Relaxed surfaces of Nb3AlC (Cmcm)

Miller indices refer to the conventional cell with roughly a = 3.3 Å, b = 10.9 Å, c = 8.6 Å. A slab's termination, or an adsorbate's site, needn't be the most stable one. Unless it was free, the lattice is the bulk crystal's, which may come from another functional.

A (130) slab (6 Al, 6 C and 18 Nb atoms), relaxed in RPBE:
30
Lattice="7.3528 0 0 0 8.6016 0 0 0 20.8021" pbc="T T F"
Al 2.174 6.451 7.252
Nb 7.313 4.713 7.817
Nb 7.313 8.189 7.817
C 5.236 0.055 7.952
C 5.236 4.246 7.952
Nb 4.903 6.451 7.974
Al 1.001 2.15 8.059
Nb 3.174 0.39 8.296
Nb 3.174 3.91 8.296
Nb 5.649 2.15 8.474
Al 7.241 6.451 9.756
Nb 2.607 6.451 10.044
Nb 5.196 4.723 10.336
Nb 5.196 8.18 10.336
C 3.013 0 10.401
C 3.013 4.301 10.401
Nb 0.831 0.422 10.466
Nb 0.831 3.879 10.466
Nb 3.42 2.15 10.758
Al 6.139 2.15 11.046
Nb 0.378 6.451 12.329
Nb 2.853 4.691 12.506
Nb 2.853 8.211 12.506
Al 5.025 6.451 12.743
Nb 1.124 2.15 12.828
C 0.791 4.356 12.85
C 0.791 8.546 12.85
Nb 6.066 0.412 12.985
Nb 6.066 3.889 12.985
Al 3.853 2.15 13.55

A (130) slab with H added as an adsorbate (6 Al, 6 C, 1 H and 18 Nb atoms), relaxed in RPBE with the first 16 atoms held:
31
Lattice="7.3528 0 0 0 8.6016 0 0 0 20.8021" pbc="T T F"
Al 2.174 6.451 6.002
Nb 7.313 4.713 6.567
Nb 7.313 8.189 6.567
C 5.236 0.055 6.702
C 5.236 4.246 6.702
Nb 4.903 6.451 6.724
Al 1.001 2.15 6.809
Nb 3.174 0.39 7.046
Nb 3.174 3.91 7.046
Nb 5.649 2.15 7.224
Al 7.241 6.451 8.506
Nb 2.607 6.451 8.794
Nb 5.196 4.723 9.086
Nb 5.196 8.18 9.086
C 3.013 0 9.151
C 3.013 4.301 9.151
Nb 0.835 0.415 9.234
Nb 0.835 3.886 9.234
Nb 3.438 2.15 9.503
Al 6.152 2.15 9.776
Nb 0.365 6.451 11.087
Nb 2.855 4.684 11.258
Nb 2.855 8.218 11.258
Al 5.018 6.451 11.513
Nb 1.101 2.15 11.649
C 0.794 4.36 11.601
C 0.794 8.543 11.601
Nb 6.06 0.44 11.749
Nb 6.06 3.861 11.749
Al 3.813 2.15 12.282
H 6.718 2.15 12.688

A (130) slab with H added as an adsorbate (6 Al, 6 C, 1 H and 18 Nb atoms), relaxed in RPBE with the first 16 atoms held:
31
Lattice="7.3528 0 0 0 8.6016 0 0 0 20.8021" pbc="T T F"
Al 2.174 6.451 6.002
Nb 7.313 4.713 6.567
Nb 7.313 8.189 6.567
C 5.236 0.055 6.702
C 5.236 4.246 6.702
Nb 4.903 6.451 6.724
Al 1.001 2.15 6.809
Nb 3.174 0.39 7.046
Nb 3.174 3.91 7.046
Nb 5.649 2.15 7.224
Al 7.241 6.451 8.506
Nb 2.607 6.451 8.794
Nb 5.196 4.723 9.086
Nb 5.196 8.18 9.086
C 3.013 0 9.151
C 3.013 4.301 9.151
Nb 0.836 0.43 9.206
Nb 0.836 3.871 9.206
Nb 3.422 2.15 9.482
Al 6.138 2.15 9.789
Nb 0.401 6.451 11.119
Nb 2.849 4.722 11.256
Nb 2.85 8.18 11.256
Al 5.04 6.451 11.483
Nb 1.143 2.151 11.563
C 0.768 4.313 11.588
C 0.769 8.59 11.588
Nb 6.058 0.41 11.718
Nb 6.059 3.891 11.718
H 2.198 6.451 12.004
Al 3.879 2.151 12.256

A (130) slab with OH added as an adsorbate (6 Al, 6 C, 1 H, 18 Nb and 1 O atoms), relaxed in RPBE with the first 16 atoms held:
32
Lattice="7.3528 0 0 0 8.6016 0 0 0 20.8021" pbc="T T F"
Al 2.174 6.451 6.002
Nb 7.313 4.713 6.567
Nb 7.313 8.189 6.567
C 5.236 0.055 6.702
C 5.236 4.246 6.702
Nb 4.903 6.451 6.724
Al 1.001 2.15 6.809
Nb 3.174 0.39 7.046
Nb 3.174 3.91 7.046
Nb 5.649 2.15 7.224
Al 7.241 6.451 8.506
Nb 2.607 6.451 8.794
Nb 5.196 4.723 9.086
Nb 5.196 8.18 9.086
C 3.013 0 9.151
C 3.013 4.301 9.151
Nb 0.831 0.429 9.233
Nb 0.831 3.872 9.233
Nb 3.431 2.15 9.491
Al 6.141 2.15 9.8
Nb 0.363 6.451 11.075
Nb 2.877 4.669 11.258
Nb 2.877 8.233 11.258
Al 5.029 6.451 11.513
C 0.814 4.378 11.567
C 0.814 8.524 11.567
Nb 1.061 2.15 11.692
Nb 6.079 0.423 11.779
Nb 6.079 3.878 11.779
Al 3.733 2.151 12.263
O 6.776 2.151 13.167
H 6.86 2.152 14.134

A (130) slab with OH added as an adsorbate (6 Al, 6 C, 1 H, 18 Nb and 1 O atoms), relaxed in RPBE with the first 16 atoms held:
32
Lattice="7.3528 0 0 0 8.6016 0 0 0 20.8021" pbc="T T F"
Al 2.174 6.451 6.002
Nb 7.313 4.713 6.567
Nb 7.313 8.189 6.567
C 5.236 0.055 6.702
C 5.236 4.246 6.702
Nb 4.903 6.451 6.724
Al 1.001 2.15 6.809
Nb 3.174 0.39 7.046
Nb 3.174 3.91 7.046
Nb 5.649 2.15 7.224
Al 7.241 6.451 8.506
Nb 2.607 6.451 8.794
Nb 5.196 4.723 9.086
Nb 5.196 8.18 9.086
C 3.013 0 9.151
C 3.013 4.301 9.151
Nb 0.833 0.42 9.209
Nb 0.833 3.881 9.21
Nb 3.445 2.15 9.554
Al 6.157 2.15 9.781
Nb 0.347 6.452 11.08
Nb 2.83 4.73 11.245
Nb 2.829 8.172 11.245
Al 5.024 6.451 11.518
Nb 1.141 2.151 11.581
C 0.772 4.35 11.578
C 0.772 8.552 11.579
Nb 6.071 0.439 11.748
Nb 6.07 3.862 11.748
Al 3.696 2.15 12.318
O 5.397 2.15 13.234
H 5.484 2.151 14.2

A (130) slab with OH added as an adsorbate (6 Al, 6 C, 1 H, 18 Nb and 1 O atoms), relaxed in RPBE with the first 16 atoms held:
32
Lattice="7.3528 0 0 0 8.6016 0 0 0 20.8021" pbc="T T F"
Al 2.174 6.451 6.002
Nb 7.313 4.713 6.567
Nb 7.313 8.189 6.567
C 5.236 0.055 6.702
C 5.236 4.246 6.702
Nb 4.903 6.451 6.724
Al 1.001 2.15 6.809
Nb 3.174 0.39 7.046
Nb 3.174 3.91 7.046
Nb 5.649 2.15 7.224
Al 7.241 6.451 8.506
Nb 2.607 6.451 8.794
Nb 5.196 4.723 9.086
Nb 5.196 8.18 9.086
C 3.013 0 9.151
C 3.013 4.301 9.151
Nb 0.841 0.412 9.236
Nb 0.841 3.889 9.238
Nb 3.429 2.15 9.589
Al 6.15 2.152 9.776
Nb 0.357 6.45 11.082
Nb 2.86 4.762 11.231
Nb 2.864 8.141 11.225
Al 5.045 6.453 11.532
C 0.813 4.358 11.583
C 0.813 8.535 11.599
Nb 6.082 0.429 11.715
Nb 1.128 2.148 11.744
Nb 6.081 3.878 11.715
Al 3.922 2.16 12.402
O 2.362 2.126 13.534
H 2.259 1.317 14.064

A (130) slab with OH added as an adsorbate (6 Al, 6 C, 1 H, 18 Nb and 1 O atoms), relaxed in RPBE with the first 16 atoms held:
32
Lattice="7.3528 0 0 0 8.6016 0 0 0 20.8021" pbc="T T F"
Al 2.174 6.451 6.002
Nb 7.313 4.713 6.567
Nb 7.313 8.189 6.567
C 5.236 0.055 6.702
C 5.236 4.246 6.702
Nb 4.903 6.451 6.724
Al 1.001 2.15 6.809
Nb 3.174 0.39 7.046
Nb 3.174 3.91 7.046
Nb 5.649 2.15 7.224
Al 7.241 6.451 8.506
Nb 2.607 6.451 8.794
Nb 5.196 4.723 9.086
Nb 5.196 8.18 9.086
C 3.013 0 9.151
C 3.013 4.301 9.151
Nb 0.811 0.421 9.235
Nb 0.817 3.872 9.225
Nb 3.384 2.16 9.436
Al 6.11 2.104 9.895
Nb 0.41 6.477 11.074
Nb 2.896 4.746 11.239
Nb 2.902 8.255 11.241
Al 5.072 6.502 11.485
Nb 1.169 2.174 11.584
C 0.84 4.382 11.595
C 0.863 8.572 11.583
Nb 6.104 3.975 11.731
Nb 6.2 0.41 12.158
Al 3.909 2.231 12.191
O 6.295 0.257 14.067
H 6.831 8.453 14.76

A (130) slab (8 Al, 8 C and 24 Nb atoms), relaxed in r2SCAN:
40
Lattice="7.2969 0 0 0 8.5321 0 0 0 23.1738" pbc="T T F"
Al 2.136 6.399 7.255
C 5.165 0.058 7.892
C 5.165 4.209 7.892
Nb 7.259 4.721 7.86
Nb 4.855 6.399 7.874
Nb 7.259 8.078 7.86
Al 0.961 2.133 8.144
Nb 3.096 0.385 8.265
Nb 3.096 3.881 8.265
Nb 5.571 2.133 8.418
Al 7.156 6.399 9.867
Nb 2.562 6.399 10.026
Nb 5.108 4.636 10.192
Nb 5.108 8.162 10.192
C 2.955 0.005 10.401
C 2.955 4.262 10.401
Nb 0.818 0.402 10.572
Nb 0.818 3.864 10.572
Nb 3.379 2.133 10.713
Al 6.069 2.133 10.998
Al 4.984 6.399 12.176
Nb 0.377 6.399 12.461
Nb 2.939 4.668 12.602
Nb 2.939 8.13 12.602
C 0.802 4.271 12.772
C 0.802 8.528 12.772
Nb 5.945 0.37 12.981
Nb 5.945 3.896 12.981
Nb 1.195 2.133 13.148
Al 3.897 2.133 13.307
Nb 5.482 6.399 14.756
Nb 0.661 4.652 14.908
Nb 0.661 8.147 14.908
Al 2.795 6.399 15.03
Nb 3.795 0.455 15.314
Nb 6.199 2.133 15.3
Nb 3.795 3.811 15.314
C 5.888 4.324 15.282
C 5.888 8.475 15.282
Al 1.62 2.133 15.919

A (130) slab with H added as an adsorbate (8 Al, 8 C, 1 H and 24 Nb atoms), relaxed in r2SCAN with the first 20 atoms held:
41
Lattice="7.2969 0 0 0 8.5321 0 0 0 23.1738" pbc="T T F"
Al 2.136 6.399 6.005
C 5.165 0.058 6.642
C 5.165 4.209 6.642
Nb 7.259 4.721 6.61
Nb 4.855 6.399 6.624
Nb 7.259 8.078 6.61
Al 0.961 2.133 6.894
Nb 3.096 0.385 7.015
Nb 3.096 3.881 7.015
Nb 5.571 2.133 7.168
Al 7.156 6.399 8.617
Nb 2.562 6.399 8.776
Nb 5.108 4.636 8.942
Nb 5.108 8.162 8.942
C 2.955 0.005 9.151
C 2.955 4.262 9.151
Nb 0.818 0.402 9.322
Nb 0.818 3.864 9.322
Nb 3.379 2.133 9.463
Al 6.069 2.133 9.748
Al 4.988 6.399 10.926
Nb 0.38 6.399 11.218
Nb 2.94 4.663 11.35
Nb 2.94 8.135 11.35
C 0.802 4.268 11.522
C 0.802 8.531 11.522
Nb 5.949 0.372 11.737
Nb 5.949 3.894 11.737
Nb 1.214 2.133 11.896
Al 3.911 2.133 12.041
Nb 5.477 6.399 13.507
Nb 0.668 4.643 13.66
Nb 0.668 8.155 13.66
Al 2.792 6.399 13.795
C 5.898 4.326 14.03
C 5.898 8.472 14.03
Nb 3.793 0.47 14.073
Nb 6.188 2.133 14.093
Nb 3.793 3.796 14.073
Al 1.577 2.133 14.641
H 4.418 2.133 15.056

A (130) slab with N added as an adsorbate (8 Al, 8 C, 1 N and 24 Nb atoms), relaxed in r2SCAN with the first 20 atoms held:
41
Lattice="7.2969 0 0 0 8.5321 0 0 0 23.1738" pbc="T T F"
Al 2.136 6.399 6.005
C 5.165 0.058 6.642
C 5.165 4.209 6.642
Nb 7.259 4.721 6.61
Nb 4.855 6.399 6.624
Nb 7.259 8.078 6.61
Al 0.961 2.133 6.894
Nb 3.096 0.385 7.015
Nb 3.096 3.881 7.015
Nb 5.571 2.133 7.168
Al 7.156 6.399 8.617
Nb 2.562 6.399 8.776
Nb 5.108 4.636 8.942
Nb 5.108 8.162 8.942
C 2.955 0.005 9.151
C 2.955 4.262 9.151
Nb 0.818 0.402 9.322
Nb 0.818 3.864 9.322
Nb 3.379 2.133 9.463
Al 6.069 2.133 9.748
Al 5.002 6.399 10.938
Nb 0.396 6.399 11.212
Nb 2.949 4.657 11.318
Nb 2.949 8.141 11.318
C 0.812 4.269 11.52
C 0.812 8.529 11.519
Nb 5.967 0.385 11.764
Nb 5.967 3.881 11.764
Nb 1.176 2.133 11.88
Al 3.9 2.133 12.047
Nb 5.606 6.399 13.502
Nb 0.772 4.598 13.665
Al 2.81 6.399 13.68
Nb 0.772 8.199 13.665
C 5.991 4.346 14.045
C 5.991 8.451 14.044
Nb 3.889 0.318 14.109
Nb 3.889 3.948 14.11
Nb 6.153 2.133 14.207
Al 1.7 2.133 14.66
N 4.024 2.133 14.864

A (130) slab with N added as an adsorbate (8 Al, 8 C, 1 N and 24 Nb atoms), relaxed in r2SCAN with the first 20 atoms held:
41
Lattice="7.2969 0 0 0 8.5321 0 0 0 23.1738" pbc="T T F"
Al 2.136 6.399 6.005
C 5.165 0.058 6.642
C 5.165 4.209 6.642
Nb 7.259 4.721 6.61
Nb 4.855 6.399 6.624
Nb 7.259 8.078 6.61
Al 0.961 2.133 6.894
Nb 3.096 0.385 7.015
Nb 3.096 3.881 7.015
Nb 5.571 2.133 7.168
Al 7.156 6.399 8.617
Nb 2.562 6.399 8.776
Nb 5.108 4.636 8.942
Nb 5.108 8.162 8.942
C 2.955 0.005 9.151
C 2.955 4.262 9.151
Nb 0.818 0.402 9.322
Nb 0.818 3.864 9.322
Nb 3.379 2.133 9.463
Al 6.069 2.133 9.748
Al 5.009 6.399 10.96
Nb 2.946 4.673 11.342
Nb 0.409 6.399 11.321
Nb 2.946 8.125 11.342
C 0.79 0.008 11.503
C 0.79 4.258 11.503
Nb 5.921 0.404 11.715
Nb 5.921 3.862 11.715
Nb 1.178 2.133 11.834
Al 3.875 2.133 12.067
N 0.495 6.399 13.605
Nb 5.634 6.399 13.559
Nb 0.662 4.442 13.66
Al 2.744 6.399 13.652
Nb 0.662 8.355 13.66
C 5.813 4.266 14.034
C 5.812 8.531 14.034
Nb 3.724 0.44 14.057
Nb 6.126 2.133 14.09
Nb 3.724 3.826 14.057
Al 1.654 2.133 14.766

A (130) slab with CO added as an adsorbate (8 Al, 9 C, 24 Nb and 1 O atoms), relaxed in r2SCAN with the first 20 atoms held:
42
Lattice="7.2969 0 0 0 8.5321 0 0 0 23.1738" pbc="T T F"
Al 2.136 6.399 6.005
C 5.165 0.058 6.642
C 5.165 4.209 6.642
Nb 7.259 4.721 6.61
Nb 4.855 6.399 6.624
Nb 7.259 8.078 6.61
Al 0.961 2.133 6.894
Nb 3.096 0.385 7.015
Nb 3.096 3.881 7.015
Nb 5.571 2.133 7.168
Al 7.156 6.399 8.617
Nb 2.562 6.399 8.776
Nb 5.108 4.636 8.942
Nb 5.108 8.162 8.942
C 2.955 0.005 9.151
C 2.955 4.262 9.151
Nb 0.818 0.402 9.322
Nb 0.818 3.864 9.322
Nb 3.379 2.133 9.463
Al 6.069 2.133 9.748
Al 4.986 6.396 10.924
Nb 0.379 6.404 11.212
Nb 2.931 4.667 11.313
Nb 2.932 8.133 11.325
C 0.793 0.01 11.523
C 0.791 4.276 11.516
Nb 5.947 0.387 11.746
Nb 5.944 3.869 11.754
Nb 1.181 2.148 11.901
Al 3.881 2.116 12.08
Nb 5.501 6.425 13.49
Nb 0.682 4.651 13.651
Al 2.793 6.418 13.745
Nb 0.724 8.194 13.659
C 5.93 4.368 14.009
C 5.96 8.469 13.991
Nb 3.811 3.899 14.087
Nb 3.848 0.369 14.165
Nb 6.145 2.148 14.237
Al 1.625 2.174 14.682
C 4.031 2.331 15.334
O 4.592 1.42 16.019

A (130) slab with CO added as an adsorbate (8 Al, 9 C, 24 Nb and 1 O atoms), relaxed in r2SCAN with the first 20 atoms held:
42
Lattice="7.2969 0 0 0 8.5321 0 0 0 23.1738" pbc="T T F"
Al 2.136 6.399 6.005
C 5.165 0.058 6.642
C 5.165 4.209 6.642
Nb 7.259 4.721 6.61
Nb 4.855 6.399 6.624
Nb 7.259 8.078 6.61
Al 0.961 2.133 6.894
Nb 3.096 0.385 7.015
Nb 3.096 3.881 7.015
Nb 5.571 2.133 7.168
Al 7.156 6.399 8.617
Nb 2.562 6.399 8.776
Nb 5.108 4.636 8.942
Nb 5.108 8.162 8.942
C 2.955 0.005 9.151
C 2.955 4.262 9.151
Nb 0.818 0.402 9.322
Nb 0.818 3.864 9.322
Nb 3.379 2.133 9.463
Al 6.069 2.133 9.748
Al 4.99 6.399 10.917
Nb 0.368 6.399 11.214
Nb 2.937 4.694 11.341
Nb 2.937 8.104 11.341
C 0.799 4.268 11.519
C 0.799 8.53 11.519
Nb 5.936 0.395 11.739
Nb 5.936 3.871 11.739
Nb 1.179 2.133 11.906
Al 3.867 2.133 12.063
Nb 5.463 6.399 13.484
Nb 0.681 4.664 13.642
Nb 0.681 8.134 13.642
Al 2.811 6.399 13.807
C 5.937 4.35 13.947
C 5.937 8.448 13.947
Nb 3.832 0.444 14.109
Nb 3.832 3.822 14.109
Nb 6.151 2.133 14.258
Al 1.527 2.133 14.663
C 4.505 2.133 15.431
O 3.192 2.133 15.665

A (130) slab with Al2 beyond the crystal's formula (22 Al, 20 C and 60 Nb atoms), relaxed in r2SCAN:
102
Lattice="8.5321 0 0 0 14.5938 0 0 0 28.1468" pbc="T T F"
Al 2.133 10.752 7.721
Al 6.399 2.198 8.508
Al 6.399 9.54 8.51
Nb 4.612 11.647 9.041
Nb 8.186 11.647 9.041
Nb 4.732 4.389 9.149
Nb 8.066 4.389 9.149
Nb 6.399 14.077 9.126
C 0.051 6.492 9.201
C 4.215 6.492 9.201
Nb 6.399 6.805 9.172
C 0.035 13.753 9.162
C 4.231 13.753 9.162
Al 2.133 3.401 9.41
Nb 0.419 1.227 9.514
Nb 3.847 1.227 9.514
Nb 0.449 8.586 9.474
Nb 3.817 8.586 9.474
Nb 2.133 13.274 9.591
Nb 2.133 6.084 9.739
Al 2.133 10.627 10.091
Al 6.399 11.77 11.019
Al 6.399 4.507 11.171
Nb 6.399 1.793 11.251
Nb 6.399 9.071 11.262
Nb 4.625 6.548 11.479
Nb 8.173 6.548 11.479
Nb 4.668 13.825 11.455
Nb 8.13 13.825 11.455
C 0.008 1.394 11.621
C 4.258 1.394 11.621
C 4.273 8.691 11.631
C 8.525 8.691 11.631
Nb 0.415 3.55 11.828
Nb 3.851 3.55 11.828
Nb 2.133 0.962 11.945
Nb 0.291 10.851 11.91
Nb 3.975 10.851 11.91
Nb 2.133 8.325 11.962
Al 2.133 5.612 12.343
Al 2.133 12.856 12.27
Al 6.399 6.602 13.542
Al 6.399 13.932 13.539
Nb 6.399 11.241 13.705
Nb 4.649 1.424 13.768
Nb 8.149 1.424 13.768
Nb 6.399 3.908 13.762
Nb 4.666 8.692 13.798
Nb 8.132 8.692 13.798
C 0 3.54 14.073
C 4.266 3.54 14.073
C 0 10.837 14.073
C 4.266 10.837 14.073
Nb 0.4 12.983 14.348
Nb 3.866 12.983 14.348
Nb 2.133 3.173 14.385
Nb 0.383 5.657 14.379
Nb 3.883 5.657 14.379
Nb 2.133 10.434 14.442
Al 2.133 0.479 14.605
Al 2.133 7.743 14.608
Al 6.399 1.469 15.804
Al 6.399 8.819 15.877
Nb 6.399 6.119 16.202
Nb 4.557 10.824 16.237
Nb 8.241 10.824 16.237
Nb 6.399 13.35 16.185
Nb 4.681 3.531 16.319
Nb 8.117 3.531 16.319
C 4.274 5.687 16.525
C 8.524 5.687 16.525
C 0.007 12.984 16.516
C 4.259 12.984 16.516
Nb 0.359 0.533 16.668
Nb 3.907 0.533 16.668
Nb 0.402 7.85 16.691
Nb 3.864 7.85 16.691
Nb 2.133 5.288 16.896
Nb 2.133 12.604 16.885
Al 2.133 2.574 16.976
Al 2.133 9.905 17.127
Al 6.399 11.048 18.055
Nb 6.399 0.996 18.408
Nb 4.685 5.854 18.633
Nb 8.113 5.854 18.633
Nb 6.399 8.4 18.556
Al 6.399 3.68 18.736
Nb 4.715 13.089 18.673
Nb 8.083 13.089 18.673
C 4.318 0.589 18.946
C 8.481 0.589 18.946
Nb 2.133 0.276 18.975
Nb 0.466 2.692 18.998
Nb 3.8 2.692 18.998
Nb 2.133 7.598 19.021
C 4.301 7.922 18.985
C 8.498 7.922 18.985
Nb 0.346 10.028 19.106
Nb 3.92 10.028 19.106
Al 2.133 4.883 19.638
Al 2.133 12.135 19.637
Al 6.399 10.923 20.425

A (130) slab with Al2Nb6 beyond the crystal's formula (20 Al, 18 C and 60 Nb atoms), relaxed in r2SCAN:
98
Lattice="8.5321 0 0 0 14.5938 0 0 0 25.5917" pbc="T T F"
Al 6.456 5.096 7.2
Al 6.403 12.434 7.243
Nb 4.732 0.027 7.91
Nb 8.024 0.051 7.859
C 4.202 2.114 7.897
Nb 6.431 2.333 7.929
Nb 4.764 7.298 7.879
Nb 8.072 7.313 7.907
C 0.063 9.41 7.909
C 4.212 9.396 7.912
Nb 6.401 9.719 7.874
Nb 0.395 4.145 8.247
Nb 3.965 4.198 8.207
Al 2.134 6.29 8.2
Nb 0.361 11.499 8.226
Nb 3.886 11.483 8.23
Al 2.128 13.637 8.156
Nb 2.161 1.73 8.45
Nb 2.136 8.995 8.467
Al 6.412 0.198 9.921
Al 6.405 7.486 9.917
Nb 6.407 4.791 9.958
Nb 6.393 12.072 9.981
Nb 4.611 2.223 10.187
Nb 8.169 2.241 10.234
Nb 4.638 9.512 10.21
Nb 8.166 9.522 10.208
C 4.272 4.386 10.34
C 4.262 11.674 10.344
C 8.531 11.685 10.344
C 0 4.39 10.354
Nb 0.428 13.829 10.546
Nb 2.135 4.005 10.621
Nb 0.429 6.529 10.558
Nb 3.852 6.533 10.553
Nb 2.131 11.281 10.646
Nb 3.825 13.82 10.553
Al 2.134 1.301 11.063
Al 2.138 8.591 11.074
Al 6.387 2.28 12.28
Al 6.402 9.591 12.299
Nb 4.65 4.386 12.477
Nb 8.146 4.393 12.489
Nb 6.395 6.879 12.502
Nb 4.649 11.689 12.492
Nb 8.158 11.687 12.494
Nb 6.4 14.163 12.512
C 0 6.502 12.796
C 4.266 6.502 12.796
C 0 13.799 12.796
C 4.266 13.799 12.796
Nb 0.374 1.318 13.097
Nb 3.883 1.316 13.1
Nb 2.137 6.125 13.089
Nb 0.386 8.612 13.103
Nb 3.882 8.619 13.115
Nb 2.132 13.435 13.08
Al 2.13 3.414 13.292
Al 2.145 10.725 13.311
Al 6.394 4.414 14.518
Al 6.398 11.704 14.529
Nb 6.401 1.724 14.945
Nb 4.681 6.472 15.038
Nb 8.103 6.476 15.034
Nb 6.397 8.999 14.971
Nb 4.708 13.778 15.038
Nb 8.104 13.769 15.046
C 0.001 1.32 15.248
C 4.271 1.331 15.248
C 0 8.615 15.238
C 4.26 8.619 15.251
Nb 0.366 3.483 15.384
Nb 3.894 3.493 15.382
Nb 0.364 10.764 15.358
Nb 3.922 10.782 15.405
Nb 2.139 0.933 15.611
Nb 2.125 8.213 15.633
Al 2.127 5.519 15.675
Al 2.121 12.807 15.671
Nb 6.396 4.01 17.124
Nb 6.371 11.274 17.142
Nb 8.138 8.86 17.345
Nb 4.646 1.522 17.362
Nb 8.171 1.506 17.366
Al 6.398 6.714 17.392
Nb 4.567 8.807 17.384
Al 6.405 13.962 17.436
Nb 2.131 3.286 17.718
C 4.32 3.609 17.68
C 8.469 3.594 17.683
Nb 0.46 5.692 17.685
Nb 3.768 5.707 17.712
Nb 2.101 10.672 17.663
C 4.33 10.891 17.695
Nb 0.508 12.954 17.732
Nb 3.8 12.978 17.681
Al 2.13 0.571 18.349
Al 2.076 7.909 18.392

A (130) slab with Al6Nb4 beyond the crystal's formula (22 Al, 16 C and 52 Nb atoms), relaxed in r2SCAN:
90
Lattice="8.5321 0 0 0 14.5938 0 0 0 28.0095" pbc="T T F"
Al 6.399 10.038 8.199
Nb 0.567 11.532 8.436
Nb 3.699 11.532 8.436
Al 2.133 9.288 8.628
Al 2.133 13.755 8.638
Al 6.399 0.025 9.596
Al 6.399 7.345 9.565
Nb 4.613 9.453 10.176
Nb 8.185 9.453 10.176
Nb 6.399 11.897 10.194
Nb 4.755 2.189 10.256
Nb 8.043 2.189 10.256
C 0.048 4.289 10.294
C 4.218 4.289 10.294
Nb 6.399 4.631 10.257
C 0.009 11.603 10.459
C 4.257 11.603 10.459
Al 2.133 1.222 10.581
Nb 0.38 6.38 10.633
Nb 3.887 6.38 10.633
Nb 0.337 13.731 10.656
Nb 3.929 13.731 10.656
Nb 2.133 3.892 10.818
Nb 2.133 11.175 10.83
Al 2.133 8.431 11.001
Al 6.399 9.57 12.214
Al 6.399 2.32 12.297
Nb 6.399 6.883 12.379
Nb 6.399 14.21 12.425
Nb 4.621 4.356 12.573
Nb 8.178 4.356 12.573
Nb 4.65 11.644 12.571
Nb 8.148 11.644 12.571
C 0.003 6.508 12.769
C 4.263 6.508 12.769
C 4.269 13.812 12.824
C 8.529 13.812 12.824
Nb 0.412 1.362 12.992
Nb 3.854 1.362 12.992
Nb 2.133 6.098 13.131
Nb 0.404 8.646 13.077
Nb 3.862 8.646 13.077
Nb 2.133 13.434 13.112
Al 2.133 3.411 13.412
Al 2.133 10.725 13.438
Al 6.399 4.447 14.571
Al 6.399 11.761 14.597
Nb 6.399 1.739 14.898
Nb 4.671 6.527 14.933
Nb 8.128 6.527 14.933
Nb 6.399 9.074 14.879
Nb 4.678 13.81 15.018
Nb 8.12 13.81 15.018
C 0.003 1.36 15.186
C 4.263 1.36 15.186
C 4.27 8.664 15.241
C 8.529 8.664 15.241
Nb 0.384 3.528 15.439
Nb 3.882 3.528 15.439
Nb 0.355 10.816 15.437
Nb 3.912 10.816 15.437
Nb 2.133 0.962 15.585
Nb 2.133 8.289 15.631
Al 2.133 12.852 15.713
Al 2.133 5.603 15.795
Al 6.399 6.741 17.009
Nb 6.399 3.997 17.179
Nb 6.399 11.281 17.192
Nb 4.603 1.441 17.353
Nb 8.195 1.441 17.353
Nb 4.646 8.792 17.377
Nb 8.153 8.792 17.377
Al 6.399 13.95 17.429
C 4.275 3.569 17.551
C 8.523 3.569 17.551
C 4.314 10.883 17.715
C 8.484 10.883 17.715
Nb 2.133 3.276 17.815
Nb 0.347 5.72 17.834
Nb 3.919 5.72 17.834
Nb 2.133 10.541 17.752
Nb 0.489 12.983 17.753
Nb 3.777 12.983 17.753
Al 2.133 0.554 18.413
Al 2.133 7.828 18.445
Al 6.399 1.417 19.371
Al 6.399 5.884 19.382
Nb 4.833 3.641 19.574
Nb 7.965 3.641 19.574
Al 2.133 5.134 19.81

A (130) slab with Al4Nb12 beyond the crystal's formula (20 Al, 16 C and 60 Nb atoms), relaxed in r2SCAN:
96
Lattice="8.5321 0 0 0 14.5938 0 0 0 25.5917" pbc="T T F"
Al 6.399 5.084 7.215
Al 6.399 12.555 7.355
Nb 4.68 0.166 7.889
Nb 8.118 0.166 7.889
Nb 4.739 7.302 7.893
Nb 8.059 7.302 7.893
C 0.061 9.406 7.894
C 4.206 9.406 7.894
Nb 6.399 9.725 7.875
Nb 6.399 2.293 7.967
Al 2.133 13.647 8.14
Nb 0.341 4.076 8.238
Nb 3.925 4.076 8.238
Al 2.133 6.228 8.212
Nb 0.39 11.484 8.242
Nb 3.876 11.484 8.242
Nb 2.133 1.76 8.462
Nb 2.133 8.965 8.464
Al 6.399 0.168 9.893
Al 6.399 7.493 9.91
Nb 6.399 4.809 9.963
Nb 6.399 12.025 10.04
Nb 4.615 2.23 10.199
Nb 8.183 2.23 10.199
Nb 4.631 9.514 10.196
Nb 8.167 9.514 10.196
C 0.01 11.682 10.349
C 4.256 11.682 10.349
C 4.271 4.391 10.353
C 8.527 4.391 10.353
Nb 0.42 6.529 10.549
Nb 3.846 6.529 10.549
Nb 2.133 4.01 10.636
Nb 0.441 13.823 10.555
Nb 3.825 13.823 10.555
Nb 2.133 11.267 10.665
Al 2.133 1.3 11.07
Al 2.133 8.579 11.074
Al 6.399 2.276 12.263
Al 6.399 9.597 12.283
Nb 4.651 4.384 12.485
Nb 8.147 4.384 12.485
Nb 6.399 6.882 12.498
Nb 4.63 11.682 12.503
Nb 8.168 11.682 12.503
Nb 6.399 14.157 12.508
C 0 6.502 12.796
C 4.266 6.502 12.796
C 0 13.799 12.796
C 4.266 13.799 12.796
Nb 0.364 1.323 13.089
Nb 3.902 1.323 13.089
Nb 2.133 6.123 13.094
Nb 0.385 8.621 13.106
Nb 3.881 8.621 13.106
Nb 2.133 13.442 13.083
Al 2.133 3.408 13.308
Al 2.133 10.729 13.329
Al 6.399 4.425 14.518
Al 6.399 11.705 14.522
Nb 6.399 1.738 14.927
Nb 4.686 6.476 15.043
Nb 8.112 6.476 15.043
Nb 6.399 8.995 14.956
Nb 4.707 13.776 15.037
Nb 8.091 13.776 15.037
C 4.276 1.323 15.242
C 8.522 1.323 15.242
C 0.005 8.614 15.239
C 4.261 8.614 15.239
Nb 0.365 3.491 15.395
Nb 3.901 3.491 15.395
Nb 0.349 10.775 15.393
Nb 3.917 10.775 15.393
Nb 2.133 0.98 15.551
Nb 2.133 8.196 15.629
Al 2.133 5.512 15.682
Al 2.133 12.837 15.698
Nb 6.399 4.04 17.128
Nb 6.399 11.245 17.13
Nb 4.657 1.521 17.35
Nb 8.142 1.521 17.35
Al 6.399 6.776 17.379
Nb 4.608 8.929 17.354
Nb 8.191 8.929 17.354
Al 6.399 13.951 17.452
Nb 2.133 10.712 17.624
Nb 2.133 3.28 17.717
C 4.327 3.598 17.697
C 8.472 3.598 17.697
Nb 0.473 5.703 17.699
Nb 3.793 5.703 17.699
Nb 0.414 12.839 17.703
Nb 3.852 12.839 17.703
Al 2.133 0.45 18.236
Al 2.133 7.921 18.377
